Relaxed structures: Fm-3m LiI(100) on Pnnm RuP2(101)

2 cells of LiI(100) on 1 of RuP2(101), with [010] along [10-1]; the film is strained by −1.3% and −1.8% in the plane and +1.3% along its normal. The learned potential PET-MAD placed the film on the substrate, for up to three pairs of terminations. DFT then relaxed up to 6 Å on each side of the interface, with the rest of the substrate held and the rest of the film rigid, and the same atoms of each slab alone.

The interface (14 I, 14 Li, 36 P and 18 Ru atoms), relaxed in r2SCAN+rVV10:
82
Lattice="5.8654 0 0 0 5.8914 0 0 0 56" pbc="T T F"
P 4.821 3.719 7.372
P 1.887 5.123 7.366
Ru 2.664 3.01 7.776
Ru 5.599 5.83 7.775
P 3.401 0.756 7.882
P 0.467 2.193 7.884
P 3.39 3.682 9.776
P 0.46 5.158 9.776
Ru 4.109 0.007 10.201
Ru 1.174 2.941 10.201
P 1.914 0.751 10.575
P 4.843 2.196 10.576
P 1.951 3.69 12.273
P 4.884 5.147 12.273
Ru 2.672 0 12.68
Ru 5.605 2.946 12.68
P 0.46 0.744 13.088
P 3.392 2.201 13.088
P 0.528 3.69 14.787
P 3.461 5.147 14.787
Ru 1.249 0 15.194
Ru 4.182 2.946 15.194
P 4.902 0.744 15.602
P 1.97 2.201 15.602
P 4.971 3.69 17.301
P 2.038 5.147 17.301
Ru 5.692 0 17.709
Ru 2.759 2.946 17.709
P 3.479 0.744 18.116
P 0.547 2.201 18.116
P 3.548 3.69 19.815
P 0.615 5.147 19.815
Ru 4.269 0 20.223
Ru 1.336 2.946 20.223
P 2.057 0.744 20.631
P 4.989 2.201 20.631
P 2.125 3.69 22.329
P 5.058 5.147 22.329
Ru 2.846 0 22.737
Ru 5.779 2.946 22.737
P 0.634 0.744 23.145
P 3.566 2.201 23.145
P 0.703 3.697 24.83
P 3.628 5.137 24.838
Ru 4.351 2.949 25.248
Ru 1.419 5.883 25.238
P 5.067 0.734 25.668
P 2.143 2.203 25.669
P 5.088 3.713 27.381
P 2.168 5.138 27.387
Ru 5.811 0.052 27.711
Ru 2.87 2.904 27.738
P 0.673 2.214 28.032
P 3.6 0.707 28.128
I 3.603 3.129 30.646
Li 3.642 0.13 30.692
Li 0.724 2.909 30.684
I 0.674 5.822 30.695
Li 0.569 0.001 33.699
I 3.516 0.058 33.697
I 0.579 2.956 33.688
Li 3.497 3.007 33.716
I 0.579 0.029 36.702
Li 3.511 0.029 36.702
Li 0.579 2.975 36.702
I 3.511 2.975 36.702
Li 0.579 0.029 39.725
I 3.511 0.029 39.725
I 0.579 2.975 39.725
Li 3.511 2.975 39.725
I 0.579 0.029 42.747
Li 3.511 0.029 42.747
Li 0.579 2.975 42.747
I 3.511 2.975 42.747
I 3.52 0.031 45.691
I 0.587 2.976 45.691
Li 0.594 0.038 45.831
Li 3.527 2.984 45.831
Li 3.51 0.032 48.494
Li 0.577 2.978 48.494
I 0.578 0.029 48.781
I 3.51 2.974 48.781

The strained slab of Fm-3m LiI(100) alone (14 I and 14 Li atoms), relaxed in r2SCAN+rVV10:
28
Lattice="5.8654 0 0 0 5.8914 0 0 0 32" pbc="T T F"
I 0.56 0.019 6.935
I 3.488 2.961 6.935
Li 3.501 0.012 7.24
Li 0.563 2.964 7.24
Li 0.549 0.02 9.871
Li 3.482 2.967 9.874
I 3.482 0.02 10.042
I 0.55 2.961 10.042
I 0.551 0.016 12.986
Li 3.484 0.016 12.986
Li 0.551 2.962 12.986
I 3.484 2.962 12.986
Li 0.551 0.016 16.009
I 3.484 0.016 16.009
I 0.551 2.962 16.009
Li 3.484 2.962 16.009
I 0.551 0.016 19.031
Li 3.484 0.016 19.031
Li 0.551 2.962 19.031
I 3.484 2.962 19.031
I 3.493 0.018 21.975
I 0.56 2.963 21.975
Li 0.567 0.026 22.115
Li 3.499 2.971 22.115
Li 3.482 0.02 24.779
Li 0.549 2.965 24.779
I 0.55 0.016 25.065
I 3.483 2.961 25.065
